Relaxed crystal structures

PbLaO2(NO3) (Cm), relaxed in vdW-DF-cx:
{"group": "Cm", "cell": {"a": 13.554, "b": 4.664, "c": 3.841, "beta": 96.61}, "sites": [["Pb", "2a", 0, 0, 0], ["La", "2a", 0.3409, 0, 0.4281], ["N", "2a", 0.689, 0, 0.7597], ["O", "2a", 0.4329, 0, 0.9685], ["O", "2a", 0.6191, 0, 0.519], ["O", "2a", 0.898, 0, 0.4616], ["O", "4b", 0.2251, 0.2655, 0.8825]]}

PbTiO3 (P4mm), relaxed in vdW-DF-cx:
{"group": "P4mm", "cell": {"a": 3.895, "c": 4.121}, "sites": [["Pb", "1a", 0, 0, 0], ["Ti", "1b", 0.5, 0.5, 0.5316], ["O", "1b", 0.5, 0.5, 0.0979], ["O", "2c", 0.5, 0, 0.6049]]}

PbZrO3 (R3m), relaxed in vdW-DF-cx:
{"group": "R3m", "cell": {"a": 5.881, "c": 7.293}, "sites": [["Pb", "3a", 0, 0, 0.08], ["Zr", "3a", 0, 0, 0.5318], ["O", "9b", 0.1582, -0.1582, 0.332]]}

PbZrO3 (R3c), relaxed in vdW-DF-cx:
{"group": "R3c", "cell": {"a": 5.853, "c": 14.375}, "sites": [["Pb", "6a", 0, 0, 0.29], ["Zr", "6a", 0, 0, 0.023], ["O", "18b", 0.1192, 0.347, 0.093]]}

Pb2TiO4 (Imm2), relaxed in vdW-DF-cx:
{"group": "Imm2", "cell": {"a": 3.856, "b": 12.89, "c": 4.036}, "sites": [["Pb", "4d", 0, 0.3512, 0.153], ["Ti", "2a", 0, 0, 0.1172], ["O", "4d", 0, 0.1528, 0.0427], ["O", "2a", 0, 0, 0.5666], ["O", "2b", 0, 0.5, 0.5577]]}

Pb3WO6 (R3), relaxed in vdW-DF-cx:
{"group": "R3", "cell": {"a": 6.108, "c": 14.354}, "sites": [["W", "3a", 0, 0, 0], ["Pb", "3a", 0, 0, 0.7747], ["Pb", "3a", 0, 0, 0.2685], ["Pb", "3a", 0, 0, 0.5141], ["O", "9b", 0.2287, -0.0639, 0.0625], ["O", "9b", -0.2372, 0.0221, -0.095]]}

Pb2WO5 (P4mm), relaxed in vdW-DF-cx:
{"group": "P4mm", "cell": {"a": 5.815, "c": 4.133}, "sites": [["Pb", "2c", 0.5, 0, 0], ["W", "1a", 0, 0, 0.396], ["O", "1a", 0, 0, 0.8298], ["O", "4d", 0.227, 0.227, 0.3009]]}

LiPb2NbO5 (P4mm), relaxed in vdW-DF-cx:
{"group": "P4mm", "cell": {"a": 5.647, "c": 4.191}, "sites": [["Pb", "2c", 0.5, 0, 0], ["Nb", "1a", 0, 0, 0.4134], ["Li", "1b", 0.5, 0.5, 0.3871], ["O", "1a", 0, 0, 0.8528], ["O", "4d", 0.2452, 0.2452, 0.3216]]}

Pb2ZnTiO5 (P4mm), relaxed in vdW-DF-cx:
{"group": "P4mm", "cell": {"a": 5.586, "c": 4.024}, "sites": [["Pb", "2c", 0.5, 0, 0], ["Ti", "1a", 0, 0, 0.4323], ["Zn", "1b", 0.5, 0.5, 0.4249], ["O", "1a", 0, 0, 0.8712], ["O", "4d", 0.2499, 0.2499, 0.353]]}

LiPb2NbO5 (P4mm), relaxed in r2SCAN:
{"group": "P4mm", "cell": {"a": 5.611, "c": 4.425}, "sites": [["Pb", "2c", 0.5, 0, 0], ["Nb", "1a", 0, 0, 0.4049], ["Li", "1b", 0.5, 0.5, 0.3683], ["O", "1a", 0, 0, 0.8152], ["O", "4d", 0.2438, 0.2438, 0.2981]]}

LiPb2NbO5 (I4mm), relaxed in vdW-DF-cx:
{"group": "I4mm", "cell": {"a": 5.647, "c": 8.964}, "sites": [["Pb", "4b", 0, 0.5, 0], ["Nb", "2a", 0, 0, 0.2145], ["Li", "2a", 0, 0, 0.6449], ["O", "2a", 0, 0, 0.4175], ["O", "8c", 0.2351, 0.2351, 0.1458]]}

LiPb2TaO5 (P4mm), relaxed in vdW-DF-cx:
{"group": "P4mm", "cell": {"a": 5.67, "c": 4.125}, "sites": [["Pb", "2c", 0.5, 0, 0], ["Ta", "1a", 0, 0, 0.4109], ["Li", "1b", 0.5, 0.5, 0.3912], ["O", "1a", 0, 0, 0.8632], ["O", "4d", 0.2454, 0.2454, 0.3287]]}

Pb2ZnTiO5 (I4mm), relaxed in vdW-DF-cx:
{"group": "I4mm", "cell": {"a": 5.558, "c": 8.714}, "sites": [["Pb", "4b", 0, 0.5, 0], ["Ti", "2a", 0, 0, 0.2236], ["Zn", "2a", 0, 0, 0.6664], ["O", "2a", 0, 0, 0.4243], ["O", "8c", 0.2394, 0.2394, 0.1588]]}

Pb2CuNbO5 (Cmm2), relaxed in r2SCAN:
{"group": "Cmm2", "cell": {"a": 7.546, "b": 9.039, "c": 4.138}, "sites": [["Pb", "4c", 0.25, 0.25, 0], ["Nb", "2a", 0, 0, 0.4074], ["Cu", "2b", 0, 0.5, 0.3427], ["O", "2a", 0, 0, 0.8498], ["O", "4d", 0.2581, 0, 0.3153], ["O", "4e", 0, 0.2174, 0.3295]]}

LiPb2TcO5 (I4mm), relaxed in vdW-DF-cx:
{"group": "I4mm", "cell": {"a": 5.606, "c": 8.838}, "sites": [["Pb", "4b", 0, 0.5, 0], ["Tc", "2a", 0, 0, 0.2249], ["Li", "2a", 0, 0, 0.6649], ["O", "2a", 0, 0, 0.4202], ["O", "8c", 0.2288, 0.2288, 0.1464]]}

NaPb2NbO5 (P4mm), relaxed in vdW-DF-cx:
{"group": "P4mm", "cell": {"a": 5.818, "c": 4.206}, "sites": [["Pb", "2c", 0.5, 0, 0], ["Nb", "1a", 0, 0, 0.3908], ["Na", "1b", 0.5, 0.5, 0.4697], ["O", "1a", 0, 0, 0.8257], ["O", "4d", 0.2374, 0.2374, 0.2953]]}

LiPb2NbO5 (Pmm2), relaxed in vdW-DF-cx:
{"group": "Pmm2", "cell": {"a": 8.266, "b": 3.957, "c": 4.092}, "sites": [["Pb", "2f", 0.2682, 0.5, 0], ["Nb", "1a", 0, 0, 0.424], ["Li", "1c", 0.5, 0, 0.3831], ["O", "1a", 0, 0, 0.8705], ["O", "1b", 0, 0.5, 0.3528], ["O", "1d", 0.5, 0.5, 0.2875], ["O", "2e", 0.2363, 0, 0.3358]]}

Pb2HgTiO5 (P4mm), relaxed in r2SCAN:
{"group": "P4mm", "cell": {"a": 5.691, "c": 4.365}, "sites": [["Pb", "2c", 0.5, 0, 0], ["Hg", "1a", 0, 0, 0.4844], ["Ti", "1b", 0.5, 0.5, 0.4054], ["O", "1b", 0.5, 0.5, 0.7992], ["O", "4d", 0.2606, 0.2606, 0.2933]]}

LiPb2CuO4 (I4mm), relaxed in r2SCAN:
{"group": "I4mm", "cell": {"a": 5.495, "c": 8.44}, "sites": [["Pb", "4b", 0, 0.5, 0], ["Cu", "2a", 0, 0, 0.1678], ["Li", "2a", 0, 0, 0.7026], ["O", "8c", 0.2368, 0.2368, 0.1546]]}

Pb2MoO5 (P4mm), relaxed in r2SCAN:
{"group": "P4mm", "cell": {"a": 5.765, "c": 4.426}, "sites": [["Pb", "2c", 0.5, 0, 0], ["Mo", "1a", 0, 0, 0.3836], ["O", "1a", 0, 0, 0.7798], ["O", "4d", 0.2244, 0.2244, 0.2734]]}

Pb2ZrTiO6 (R3m), relaxed in vdW-DF-cx:
{"group": "R3m", "cell": {"a": 5.716, "c": 14.151}, "sites": [["Ti", "3a", 0, 0, 0.018], ["Zr", "3a", 0, 0, 0.5178], ["Pb", "3a", 0, 0, 0.785], ["Pb", "3a", 0, 0, 0.2828], ["O", "9b", 0.1665, -0.1665, 0.084], ["O", "9b", -0.1567, 0.1567, -0.0776]]}
